Relaxed structures from a DFT study of these cases:
- an O vacancy with 2 N in place of 2 O beside it near the interface of amorphous Al2O3 on bixbyite In2O3(001)
- an O vacancy near the interface of amorphous Al2O3 on bixbyite In2O3(001)

They can include metastable forms and reference structures, such as a clean host or a free molecule. Learned potentials proposed many of the starting structures, and made any amorphous part.

A periodic cell (Al44In48N2O135, charge +1, net moment 1 μB), relaxed in r2SCAN:
229
Lattice="10.1571 0 0 0 10.1571 0 0 0 26.5713" pbc="T T T"
O 6.506 4.032 0.122
O 1.962 4.517 0.255
O 3.876 9.466 0.328
In 2.671 7.766 0.936
In 7.876 2.688 1.121
In 0.086 4.95 1.077
In 7.601 7.751 1.14
In 0.214 9.836 1.06
In 5.284 0.564 1.243
In 2.703 2.784 1.218
In 5.341 5.424 1.249
O 9.311 1.235 2.098
O 1.195 6.433 2.131
O 6.303 9.09 2.133
O 4.198 4.024 2.227
O 3.997 6.785 2.321
O 1.714 9.161 2.406
O 3.652 1.328 2.538
O 8.738 4.126 2.485
O 6.785 6.33 2.525
O 9.069 8.655 2.466
O 6.498 1.731 2.624
O 1.366 3.622 2.671
In 7.817 0.111 3.321
In 2.649 5.235 3.304
In 0.469 7.748 3.64
In 9.971 2.663 3.679
In 5.507 7.746 3.66
In 4.905 2.662 3.757
In 2.654 0.139 3.983
In 7.776 5.207 4.056
O 1.335 1.682 4.831
O 6.429 3.657 4.837
O 9.094 6.794 4.802
O 3.991 8.705 4.758
O 8.73 1.251 4.875
O 3.641 4.121 4.906
O 1.717 6.336 4.876
O 6.779 9.176 4.857
O 6.302 6.419 5.238
O 1.236 9.091 5.208
O 4.091 1.315 5.278
O 9.188 4.01 5.264
In 0.137 0.47 6.218
In 2.67 2.682 6.215
In 7.76 2.669 6.23
In 5.204 4.875 6.235
In 0.141 5.565 6.209
In 2.654 7.756 6.207
In 7.739 7.758 6.202
In 5.216 9.942 6.204
O 6.321 1.331 7.21
O 1.243 4.021 7.201
O 4.081 6.414 7.195
O 9.164 9.097 7.189
O 3.63 9.179 7.547
O 1.702 1.258 7.581
O 6.772 4.091 7.573
O 8.706 6.331 7.556
O 1.316 6.792 7.645
O 6.399 8.723 7.632
O 9.09 1.697 7.653
O 4.004 3.632 7.679
In 7.735 0.136 8.415
In 2.658 5.213 8.408
In 4.85 7.764 8.738
In 9.916 7.753 8.748
In 0.475 2.675 8.751
In 5.55 2.668 8.778
In 2.67 0.141 9.094
In 7.742 5.215 9.088
O 4.01 1.699 9.95
O 9.083 3.625 9.876
O 6.387 6.795 9.858
O 1.301 8.733 9.861
O 6.77 1.235 9.998
O 1.693 4.106 9.979
O 3.609 6.34 9.951
O 8.684 9.179 9.966
O 1.236 1.332 10.348
O 6.34 4.02 10.329
O 9.149 6.412 10.338
O 4.084 9.114 10.328
In 2.637 7.772 11.249
In 2.653 2.656 11.316
In 7.755 2.676 11.305
In 0.097 4.853 11.274
In 5.206 5.564 11.258
In 7.695 7.753 11.301
In 0.115 9.959 11.29
In 5.183 0.485 11.352
O 4.111 4.003 12.214
O 1.169 6.405 12.331
O 9.2 1.35 12.385
O 6.233 9.077 12.363
O 8.717 4.1 12.647
O 6.727 6.34 12.632
O 1.694 9.143 12.622
O 6.423 1.746 12.74
O 1.314 3.618 12.712
O 3.957 6.809 12.653
O 9.081 8.746 12.665
O 3.598 1.276 12.825
In 7.72 0.079 13.414
In 2.641 5.251 13.357
In 9.986 2.74 13.902
In 4.833 2.783 13.885
In 0.431 7.725 13.852
In 5.392 7.611 13.95
In 7.824 5.297 14.145
In 2.675 10.142 14.212
O 8.846 7.033 14.796
O 3.518 4.169 14.859
O 6.65 3.623 15.056
O 6.85 9.018 15.07
O 8.718 1.174 15.16
O 1.307 1.645 15.24
O 2.076 6.478 15.212
N 5.559 1.272 15.282
O 6.064 6.129 15.303
O 1.071 9.169 15.291
O 9.281 4.13 15.352
N 3.921 8.782 15.38
Al 7.23 2.066 15.723
Al 8.066 8.051 16.015
Al 5.392 9.722 15.954
Al 10.154 0.243 16.097
Al 2.966 5.082 16.285
Al 6.057 4.746 16.36
Al 2.548 7.802 16.363
O 1.408 4.243 16.638
Al 1.519 2.475 16.826
Al 9.866 4.869 16.841
O 9.187 9.12 16.901
O 4.603 4.05 17.079
O 7.501 4.818 17.438
O 9.549 6.518 17.371
O 7.079 7.642 17.383
O 7.236 2.092 17.465
O 3.258 6.378 17.478
O 0.539 1.169 17.563
O 5.704 9.897 17.637
O 1.592 8.456 17.833
Al 9.963 8.095 18.282
O 2.417 2.787 18.386
O 9.687 3.87 18.404
Al 7.821 6.355 18.358
Al 4.159 3.245 18.558
Al 7.926 3.339 18.58
Al 6.569 0.891 18.71
Al 6.007 8.333 18.68
O 4.261 8.172 19.041
Al 0.795 0.728 19.287
O 4.988 1.835 19.343
Al 3.687 6.406 19.321
Al 2.613 8.719 19.292
Al 1.038 3.588 19.409
O 6.312 6.613 19.371
O 4.178 4.631 19.628
O 8.924 7.104 19.616
O 9.884 9.493 19.582
O 2.486 0.269 19.696
O 6.785 4.013 19.724
O 6.96 9.535 19.664
O 7.79 1.787 19.836
O 0.35 2.158 20.212
O 2.186 7.243 20.151
O 1.781 4.773 20.374
Al 5.989 5.398 20.645
Al 3.966 1.01 20.75
Al 8.411 9.615 20.69
Al 6.457 2.661 20.911
O 4.425 6.402 21.147
Al 8.606 6.754 21.34
Al 3.653 4.218 21.382
Al 9.239 2.276 21.532
O 3.101 2.455 21.48
Al 1.677 6.159 21.575
O 5.579 1.253 21.688
O 5.405 3.996 21.789
O 7.342 5.66 21.793
O 3.753 9.534 21.756
O 7.931 8.331 21.877
O 9.156 0.524 21.956
O 10.095 6.115 22.041
O 7.742 2.958 22.099
Al 4.027 7.766 22.201
O 0.134 3.381 22.499
O 2.554 4.685 22.716
Al 1.824 2.869 22.797
O 2.408 7.369 22.781
O 1.477 0.984 22.922
Al 6.953 4.24 23.117
Al 2.934 0.035 23.178
Al 10.151 0.09 23.384
Al 5.749 1.204 23.449
Al 9.986 4.942 23.426
Al 6.95 8.297 23.398
O 5.229 7.758 23.516
O 0.115 8.586 23.935
O 6.91 10.037 23.978
O 4.119 0.95 24.092
O 6.175 2.742 24.157
O 8.454 4.666 24.192
O 6.141 5.401 24.186
O 7.963 7.372 24.469
Al 1.769 7.706 24.49
O 1.651 3.171 24.58
O 0.873 5.897 24.565
O 2.523 9.35 24.615
O 9.484 1.074 24.75
Al 4.848 6.364 24.902
Al 2.354 4.886 25.143
Al 7.507 5.784 25.291
Al 7.932 0.365 25.378
O 4.136 4.592 25.351
O 3.142 6.81 25.404
Al 9.473 7.777 25.4
Al 0.474 2.259 25.558
Al 5.289 3.265 25.585
Al 3.242 0.47 25.729
O 6.032 6.743 26.303
O 0.898 8.095 26.31
O 8.627 9.161 26.306
O 4.232 2 26.425
O 1.601 1.17 26.499
O 6.942 1.18 26.516
O 9.597 3.213 26.562
O 8.811 6.341 26.561

A periodic cell (Al44In48N2O135, charge +1, net moment 1 μB), relaxed in r2SCAN:
229
Lattice="10.1571 0 0 0 10.1571 0 0 0 26.5713" pbc="T T T"
O 9.572 3.223 0.011
O 8.803 6.336 0.014
O 6.489 4.04 0.115
O 1.941 4.495 0.254
O 3.868 9.482 0.326
In 2.679 7.776 0.954
In 7.858 2.687 1.128
In 0.081 4.949 1.106
In 0.207 9.837 1.061
In 5.279 0.57 1.243
In 2.699 2.784 1.229
In 7.6 7.761 1.15
In 5.355 5.433 1.287
O 9.308 1.237 2.087
O 1.207 6.441 2.13
O 6.3 9.098 2.132
O 4.194 4.028 2.22
O 4.004 6.794 2.34
O 1.717 9.173 2.399
O 3.652 1.336 2.532
O 8.727 4.126 2.489
O 6.798 6.343 2.534
O 9.075 8.66 2.464
O 6.495 1.735 2.619
O 1.361 3.637 2.674
In 7.821 0.118 3.323
In 2.655 5.243 3.316
In 0.478 7.758 3.646
In 9.974 2.667 3.68
In 5.517 7.759 3.674
In 4.91 2.672 3.761
In 2.66 0.149 3.985
In 7.79 5.22 4.066
O 1.347 1.696 4.825
O 6.44 3.673 4.815
O 9.107 6.805 4.801
O 3.997 8.719 4.756
O 8.745 1.26 4.861
O 3.652 4.131 4.899
O 1.725 6.35 4.877
O 6.791 9.183 4.85
O 6.317 6.433 5.238
O 1.247 9.102 5.201
O 4.092 1.324 5.266
O 9.209 4.024 5.257
In 0.155 0.486 6.216
In 2.684 2.692 6.219
In 7.78 2.688 6.217
In 5.219 4.891 6.231
In 0.158 5.575 6.218
In 2.666 7.769 6.213
In 7.754 7.77 6.204
In 5.222 9.955 6.201
O 6.342 1.35 7.145
O 1.264 4.031 7.201
O 4.095 6.43 7.188
O 9.191 9.104 7.18
O 6.804 4.117 7.541
O 3.636 9.193 7.547
O 1.72 1.26 7.58
O 9.121 1.717 7.632
O 8.732 6.354 7.554
O 1.334 6.805 7.647
O 6.408 8.736 7.616
O 4.027 3.651 7.658
In 7.763 0.145 8.371
In 2.678 5.222 8.411
In 5.579 2.678 8.741
In 4.857 7.783 8.739
In 0.511 2.673 8.758
In 9.945 7.764 8.764
In 2.667 0.14 9.111
In 7.761 5.247 9.078
O 6.404 6.829 9.843
O 6.808 1.25 9.884
O 4.018 1.706 9.884
O 9.13 3.659 9.853
O 3.615 6.362 9.943
O 1.314 8.733 9.904
O 1.734 4.098 9.979
O 8.717 9.201 9.951
O 6.378 4.055 10.266
O 4.088 9.12 10.336
O 1.238 1.33 10.372
O 9.176 6.423 10.351
In 7.819 2.684 11.221
In 5.209 5.551 11.217
In 5.211 0.519 11.29
In 2.714 2.644 11.327
In 0.159 4.856 11.276
In 2.657 7.781 11.288
In 7.711 7.812 11.277
In 0.085 9.961 11.33
O 4.151 4.003 12.198
O 6.286 9.135 12.321
O 9.177 1.338 12.41
O 1.218 6.386 12.358
O 6.386 1.881 12.457
O 6.746 6.351 12.57
O 1.369 3.599 12.728
O 8.838 4.06 12.66
O 4 6.808 12.65
O 9.025 8.739 12.731
O 1.633 9.135 12.675
O 3.636 1.255 12.788
In 2.729 5.208 13.365
In 7.59 0.223 13.545
In 0.356 7.693 13.814
In 5.498 7.689 13.834
In 10.132 2.59 13.906
In 4.977 2.662 13.9
In 7.822 5.254 13.986
In 2.618 10.154 14.205
O 3.67 4.131 14.858
O 8.976 6.707 14.949
N 6.175 1.261 15.039
O 6.672 3.763 14.988
N 4.283 9.139 14.972
O 7 8.85 15.101
O 8.966 0.978 15.22
O 1.58 1.587 15.15
O 2.186 6.387 15.216
O 6.313 6.332 15.351
O 1.051 8.895 15.457
O 9.13 3.569 15.553
Al 7.632 2.287 15.694
Al 5.735 9.901 15.876
Al 7.865 7.665 16.064
Al 2.955 4.988 16.245
Al 10.033 10.071 16.232
Al 6.171 4.856 16.291
O 1.353 4.09 16.394
Al 1.522 2.358 16.74
Al 1.623 7.271 16.684
Al 9.826 4.765 16.792
O 9.032 8.819 17.009
O 4.739 4.224 17.098
O 7.73 4.912 17.331
O 0.088 6.463 17.267
O 0.566 1.033 17.516
O 7.342 2.174 17.459
O 2.828 6.14 17.633
O 6.984 7.412 17.596
O 5.74 9.898 17.621
O 1.432 8.498 18.024
O 2.475 2.827 18.28
O 9.782 3.868 18.415
Al 9.844 7.952 18.42
Al 4.214 3.316 18.491
Al 6.606 0.963 18.645
Al 8.03 3.396 18.582
Al 7.465 6.104 18.732
Al 5.945 8.364 18.756
O 4.181 8.011 18.987
Al 0.777 0.63 19.261
O 5.077 1.953 19.345
Al 2.619 8.703 19.324
Al 1.123 3.568 19.375
Al 3.341 6.237 19.372
O 7.015 4.437 19.632
O 4.276 4.644 19.618
O 8.915 6.845 19.574
O 9.788 9.447 19.649
O 2.517 0.274 19.689
O 6.934 9.655 19.694
O 7.772 1.981 19.835
O 6.289 6.889 19.817
O 0.389 2.118 20.154
O 1.913 4.853 20.261
O 2.092 7.315 20.275
Al 3.95 1.034 20.75
Al 8.361 9.606 20.749
Al 5.904 5.495 20.818
Al 6.415 2.676 20.919
O 4.225 6.265 21.287
Al 9.204 2.293 21.442
Al 3.629 4.263 21.368
Al 8.584 6.686 21.362
O 3.078 2.484 21.451
O 5.558 1.255 21.685
O 5.403 3.973 21.738
Al 1.668 6.171 21.66
O 3.74 9.518 21.767
O 7.949 8.29 21.878
O 9.099 0.563 21.954
O 7.298 5.674 21.95
O 7.723 2.987 22.076
O 10.081 6.069 22.058
Al 3.97 7.747 22.24
O 0.109 3.381 22.404
O 2.462 4.672 22.681
Al 1.779 2.859 22.768
O 1.453 0.982 22.905
O 2.368 7.386 22.862
Al 2.904 0.025 23.182
Al 6.997 4.211 23.178
Al 10.111 0.114 23.379
Al 5.731 1.179 23.45
Al 6.945 8.245 23.4
Al 10.004 4.893 23.456
O 5.223 7.703 23.505
O 0.08 8.614 23.947
O 6.89 10 23.968
O 4.091 0.961 24.075
O 6.176 2.715 24.152
O 8.477 4.62 24.241
O 6.137 5.335 24.25
O 1.532 3.216 24.54
O 7.951 7.329 24.481
O 0.848 5.915 24.587
Al 1.747 7.731 24.553
O 2.504 9.37 24.636
O 9.45 1.088 24.751
Al 4.833 6.333 24.92
Al 2.309 4.897 25.158
O 4.078 4.57 25.27
Al 7.505 5.747 25.34
Al 7.909 0.351 25.376
O 3.136 6.816 25.448
Al 9.453 7.766 25.401
Al 0.432 2.269 25.57
Al 5.271 3.285 25.561
Al 3.23 0.491 25.735
O 6.013 6.734 26.317
O 0.885 8.096 26.311
O 8.609 9.152 26.302
O 4.222 2.015 26.411
O 1.588 1.192 26.485
O 6.927 1.177 26.51

A periodic cell (Al44In48N2O135, charge +1, net moment 1 μB), relaxed in r2SCAN:
229
Lattice="10.1571 0 0 0 10.1571 0 0 0 26.5713" pbc="T T T"
O 9.642 3.207 0.003
O 8.844 6.336 -0.001
O 6.506 4.011 0.16
O 2 4.516 0.305
O 3.896 9.461 0.358
In 2.685 7.772 0.945
In 7.902 2.689 1.13
In 0.104 4.949 1.099
In 7.619 7.757 1.144
In 0.23 9.84 1.072
In 2.716 2.771 1.248
In 5.302 0.576 1.257
In 5.363 5.43 1.27
O 9.328 1.245 2.112
O 1.198 6.441 2.149
O 6.318 9.099 2.133
O 4.203 4.038 2.239
O 4.008 6.796 2.331
O 1.724 9.174 2.422
O 8.739 4.144 2.492
O 6.793 6.356 2.533
O 9.073 8.672 2.476
O 3.664 1.335 2.556
O 6.505 1.748 2.64
O 1.369 3.632 2.687
In 7.825 0.131 3.328
In 2.646 5.257 3.312
In 0.469 7.772 3.649
In 9.959 2.695 3.693
In 5.497 7.784 3.66
In 4.909 2.687 3.769
In 2.636 0.175 3.996
In 7.772 5.244 4.063
O 1.32 1.721 4.838
O 6.413 3.711 4.838
O 9.076 6.84 4.811
O 3.977 8.746 4.762
O 8.711 1.298 4.882
O 3.63 4.162 4.909
O 1.706 6.372 4.888
O 6.76 9.223 4.857
O 6.284 6.468 5.239
O 1.211 9.135 5.215
O 4.064 1.366 5.288
O 9.175 4.057 5.274
In 0.112 0.521 6.226
In 2.641 2.742 6.219
In 7.735 2.728 6.232
In 5.174 4.941 6.235
In 0.113 5.628 6.22
In 2.627 7.811 6.211
In 7.712 7.814 6.205
In 5.19 9.994 6.197
O 6.284 1.399 7.195
O 1.215 4.09 7.207
O 4.051 6.482 7.205
O 9.128 9.16 7.185
O 3.586 9.253 7.546
O 1.655 1.336 7.577
O 6.739 4.161 7.572
O 8.672 6.397 7.566
O 6.358 8.787 7.626
O 9.051 1.762 7.657
O 3.961 3.717 7.676
O 1.278 6.866 7.655
In 7.686 0.21 8.402
In 2.617 5.293 8.419
In 0.413 2.772 8.744
In 4.795 7.852 8.738
In 5.506 2.745 8.759
In 9.87 7.823 8.757
In 2.626 0.23 9.086
In 7.686 5.304 9.095
O 3.951 1.8 9.911
O 9.023 3.734 9.866
O 6.333 6.889 9.85
O 1.242 8.83 9.867
O 8.621 9.252 9.939
O 6.716 1.327 9.979
O 1.615 4.222 9.994
O 3.544 6.444 9.964
O 1.18 1.434 10.316
O 6.254 4.114 10.323
O 4.029 9.205 10.332
O 9.094 6.51 10.365
In 5.143 5.674 11.249
In 0.024 10.086 11.246
In 5.141 0.586 11.323
In 2.574 2.767 11.278
In 7.686 2.787 11.291
In 0.01 4.94 11.322
In 2.567 7.89 11.266
In 7.618 7.857 11.304
O 4.003 4.143 12.218
O 9.117 1.48 12.278
O 1.107 6.505 12.389
O 6.182 9.201 12.379
O 6.648 6.421 12.62
O 8.97 8.899 12.622
O 1.597 9.286 12.632
O 3.559 1.413 12.692
O 6.352 1.859 12.735
O 8.622 4.189 12.658
O 3.86 6.918 12.671
O 1.254 3.717 12.753
In 2.585 5.339 13.385
In 7.674 0.267 13.474
In 4.772 2.921 13.783
In 0.256 7.885 13.753
In 9.899 2.758 13.918
In 5.342 7.737 13.89
In 2.642 0.228 14.145
In 7.689 5.325 14.209
O 8.745 7.128 14.739
O 8.979 1.079 14.989
O 3.652 4.491 14.986
O 1.619 1.862 15.125
O 6.357 3.804 15.068
O 6.741 9.161 15.078
N 5.154 1.364 15.268
O 9.245 4.236 15.288
O 6.04 6.345 15.298
N 3.777 8.925 15.31
O 0.997 9.255 15.289
O 1.95 6.624 15.4
Al 5.262 9.803 15.918
Al 7.906 8.081 15.959
Al 9.981 0.193 16.132
Al 2.231 8.22 16.113
Al 6.204 2.504 16.25
Al 2.761 5.306 16.267
Al 5.543 5.06 16.431
O 1.394 4.266 16.67
Al 1.595 2.453 16.767
Al 9.857 4.868 16.778
O 9.083 9.056 16.91
O 4.959 3.384 17.16
O 9.441 6.461 17.347
O 7.238 4.832 17.376
O 4.018 5.785 17.408
O 7.014 7.609 17.365
O 0.6 1.105 17.468
O 7.255 1.98 17.553
O 5.661 9.905 17.589
O 1.539 8.292 17.809
O 9.58 3.791 18.246
Al 7.744 6.304 18.297
Al 9.841 8.035 18.285
O 2.381 2.719 18.368
Al 7.833 3.444 18.378
Al 4.116 3.057 18.642
Al 5.951 8.312 18.572
Al 6.545 0.773 18.774
O 4.245 8.06 18.819
Al 0.802 0.639 19.236
Al 2.623 8.549 19.23
Al 0.911 3.528 19.3
Al 4.099 6.281 19.317
O 6.165 6.419 19.282
O 4.973 1.667 19.422
O 9.816 9.454 19.533
O 8.827 7.033 19.581
O 6.856 9.355 19.648
O 2.469 0.105 19.674
O 4.152 4.441 19.722
O 6.911 3.829 19.789
O 7.749 1.381 20.06
O 0.309 2.083 20.141
O 2.439 7.077 20.138
O 1.434 4.801 20.206
Al 6.15 5.287 20.71
Al 8.309 9.762 20.67
Al 4.013 0.875 20.799
Al 6.581 2.49 20.997
O 4.638 6.324 21.184
Al 8.666 6.795 21.345
O 3.176 2.344 21.518
Al 3.848 4.046 21.464
Al 1.712 6.034 21.466
Al 9.346 2.212 21.586
O 5.609 1.166 21.782
O 7.476 5.615 21.803
O 3.792 9.453 21.776
O 5.562 3.899 21.85
O 7.931 8.361 21.86
O 9.263 0.471 21.998
O 10.15 6.157 22.062
O 7.844 2.871 22.168
Al 4.076 7.664 22.189
O 0.202 3.357 22.513
O 2.587 4.617 22.526
Al 1.88 2.833 22.8
O 2.463 7.267 22.759
O 1.543 0.954 22.972
Al 7.049 4.164 23.175
Al 2.99 10.131 23.204
Al 0.062 0.044 23.418
Al 10.038 4.947 23.405
Al 6.985 8.284 23.396
Al 5.782 1.153 23.528
O 5.265 7.719 23.534
O 0.174 8.538 23.955
O 6.948 10.003 24.025
O 4.148 0.905 24.14
O 6.23 2.697 24.21
O 8.53 4.644 24.219
O 6.207 5.362 24.191
O 8.013 7.362 24.465
Al 1.819 7.638 24.452
O 1.72 3.18 24.584
O 0.947 5.855 24.561
O 2.564 9.287 24.632
O 9.537 1.051 24.773
Al 4.897 6.338 24.893
Al 2.391 4.884 25.215
O 4.165 4.564 25.296
Al 7.562 5.788 25.288
Al 7.977 0.359 25.4
O 3.182 6.774 25.428
Al 9.515 7.775 25.42
Al 0.518 2.263 25.552
Al 5.311 3.248 25.609
Al 3.255 0.442 25.749
O 6.07 6.721 26.302
O 0.92 8.085 26.347
O 8.658 9.149 26.319
O 4.251 1.994 26.447
O 1.631 1.164 26.502
O 6.983 1.166 26.541

A periodic cell (Al44In48N2O135, charge +1, net moment 1 μB), relaxed in r2SCAN:
229
Lattice="10.1571 0 0 0 10.1571 0 0 0 26.5713" pbc="T T T"
O 6.5 4.023 0.124
O 1.958 4.506 0.248
O 3.874 9.461 0.326
In 2.672 7.76 0.933
In 7.873 2.682 1.123
In 0.086 4.944 1.074
In 7.6 7.747 1.138
In 0.213 9.829 1.059
In 5.282 0.558 1.243
In 2.703 2.778 1.216
In 5.342 5.42 1.252
O 9.312 1.229 2.099
O 1.197 6.426 2.131
O 6.303 9.085 2.134
O 4.197 4.019 2.227
O 3.998 6.782 2.324
O 1.716 9.157 2.407
O 3.653 1.325 2.539
O 8.739 4.12 2.486
O 6.787 6.327 2.526
O 9.07 8.649 2.466
O 6.498 1.726 2.626
O 1.368 3.617 2.671
In 7.821 0.107 3.322
In 2.651 5.231 3.304
In 0.473 7.745 3.64
In 9.974 2.658 3.679
In 5.51 7.743 3.662
In 4.908 2.66 3.758
In 2.656 0.137 3.983
In 7.782 5.206 4.057
O 1.34 1.682 4.835
O 6.434 3.656 4.838
O 9.1 6.792 4.806
O 3.996 8.704 4.76
O 8.736 1.247 4.878
O 3.645 4.12 4.908
O 1.721 6.333 4.878
O 6.785 9.173 4.857
O 6.31 6.418 5.241
O 1.24 9.089 5.21
O 4.094 1.314 5.279
O 9.196 4.009 5.265
In 0.145 0.471 6.223
In 2.676 2.681 6.219
In 7.77 2.67 6.231
In 5.211 4.875 6.236
In 0.149 5.562 6.213
In 2.66 7.755 6.208
In 7.747 7.758 6.205
In 5.223 9.943 6.202
O 6.332 1.333 7.202
O 1.248 4.018 7.211
O 4.087 6.414 7.196
O 9.174 9.097 7.196
O 3.636 9.18 7.549
O 1.711 1.257 7.588
O 6.786 4.093 7.577
O 8.717 6.332 7.563
O 1.324 6.791 7.649
O 6.408 8.726 7.631
O 9.103 1.702 7.66
O 4.015 3.633 7.68
In 7.746 0.137 8.412
In 2.665 5.21 8.41
In 4.857 7.767 8.736
In 0.491 2.669 8.767
In 5.567 2.669 8.775
In 9.925 7.749 8.756
In 2.682 0.142 9.101
In 7.752 5.219 9.095
O 4.026 1.704 9.947
O 9.1 3.627 9.902
O 3.614 6.342 9.949
O 6.394 6.8 9.851
O 1.308 8.73 9.868
O 6.787 1.24 9.981
O 1.712 4.101 9.991
O 8.696 9.179 9.973
O 6.36 4.023 10.335
O 4.095 9.119 10.332
O 1.256 1.326 10.363
O 9.153 6.409 10.354
In 5.203 5.561 11.242
In 5.206 0.496 11.349
In 2.683 2.652 11.328
In 7.774 2.671 11.308
In 0.114 4.85 11.289
In 2.647 7.778 11.253
In 7.696 7.772 11.299
In 0.121 9.946 11.303
O 4.141 3.998 12.241
O 1.196 6.391 12.325
O 9.208 1.338 12.366
O 6.242 9.092 12.368
O 6.702 6.363 12.601
O 3.964 6.814 12.648
O 1.696 9.142 12.636
O 6.444 1.756 12.709
O 1.328 3.604 12.722
O 8.767 4.089 12.721
O 9.083 8.725 12.701
O 3.635 1.282 12.831
In 2.679 5.235 13.346
In 7.715 0.086 13.459
In 10.044 2.652 13.895
In 4.87 2.758 13.945
In 0.444 7.691 13.851
In 5.369 7.652 13.953
In 7.727 5.298 14.074
In 2.698 10.153 14.209
O 8.896 6.872 14.823
O 3.471 4.141 14.89
O 6.605 3.711 15.012
O 8.821 1.044 15.124
O 6.896 8.945 15.06
O 1.389 1.604 15.211
O 2.093 6.503 15.174
N 5.829 1.308 15.259
O 6.064 6.188 15.315
O 1.137 9.097 15.323
N 3.97 8.842 15.38
O 9.065 3.612 15.588
Al 7.542 2.28 15.713
Al 5.49 9.771 15.928
Al 8.081 7.951 16.013
Al 0.019 0.159 16.102
Al 2.841 5.107 16.253
Al 2.526 7.857 16.328
Al 6.038 4.79 16.361
O 1.262 4.244 16.526
Al 1.479 2.483 16.78
Al 9.685 4.756 16.872
O 9.214 9.03 16.883
O 4.638 4.044 17.083
O 7.531 4.813 17.424
O 9.526 6.455 17.381
O 7.083 7.62 17.397
O 0.538 1.151 17.533
O 7.295 2.091 17.455
O 3.19 6.355 17.47
O 5.711 9.892 17.63
O 1.591 8.459 17.84
O 2.389 2.849 18.325
Al 9.975 8.048 18.288
Al 7.824 6.347 18.387
Al 4.155 3.249 18.535
O 9.662 3.859 18.478
Al 7.919 3.31 18.621
Al 6.581 0.892 18.681
Al 6.004 8.329 18.673
O 4.255 8.139 19.024
Al 0.791 0.709 19.261
O 4.983 1.837 19.331
Al 3.637 6.382 19.305
Al 2.62 8.717 19.289
Al 1.035 3.579 19.424
O 6.327 6.616 19.396
O 4.169 4.626 19.62
O 8.941 7.091 19.63
O 9.88 9.479 19.568
O 2.493 0.273 19.671
O 6.766 4.015 19.722
O 6.963 9.536 19.655
O 7.783 1.791 19.845
O 0.362 2.13 20.208
O 2.164 7.247 20.151
O 1.788 4.773 20.376
Al 5.971 5.396 20.649
Al 3.96 1.01 20.736
Al 8.412 9.591 20.681
Al 6.435 2.659 20.911
O 4.399 6.387 21.146
Al 8.599 6.738 21.349
Al 3.637 4.221 21.376
Al 9.223 2.259 21.514
O 3.087 2.453 21.466
Al 1.669 6.159 21.579
O 5.565 1.248 21.684
O 3.741 9.525 21.744
O 5.389 3.991 21.79
O 7.332 5.647 21.799
O 9.148 0.509 21.948
O 7.923 8.317 21.875
O 10.089 6.103 22.048
O 7.73 2.947 22.096
Al 4.019 7.758 22.197
O 0.123 3.369 22.479
O 2.541 4.676 22.722
Al 1.811 2.857 22.788
O 2.401 7.365 22.783
O 1.471 0.975 22.919
Al 6.95 4.23 23.117
Al 2.929 0.026 23.172
Al 10.143 0.084 23.378
Al 5.743 1.198 23.444
Al 9.986 4.925 23.427
Al 6.944 8.289 23.396
O 5.224 7.747 23.51
O 0.111 8.581 23.935
O 6.902 10.028 23.976
O 4.112 0.945 24.086
O 6.172 2.733 24.157
O 8.453 4.654 24.192
O 6.139 5.39 24.19
O 7.958 7.365 24.468
Al 1.766 7.7 24.492
O 1.629 3.167 24.571
O 0.866 5.891 24.566
O 2.521 9.343 24.613
O 9.477 1.067 24.746
Al 4.844 6.354 24.901
Al 2.347 4.876 25.133
O 4.129 4.583 25.343
Al 7.507 5.777 25.289
Al 7.926 0.357 25.376
O 3.14 6.805 25.405
Al 9.47 7.769 25.397
Al 0.465 2.25 25.556
Al 5.285 3.26 25.582
Al 3.239 0.463 25.725
O 6.028 6.736 26.303
O 0.896 8.089 26.31
O 8.624 9.153 26.304
O 4.229 1.993 26.422
O 1.598 1.164 26.495
O 6.941 1.171 26.519
O 9.592 3.205 26.564
O 8.809 6.334 26.561
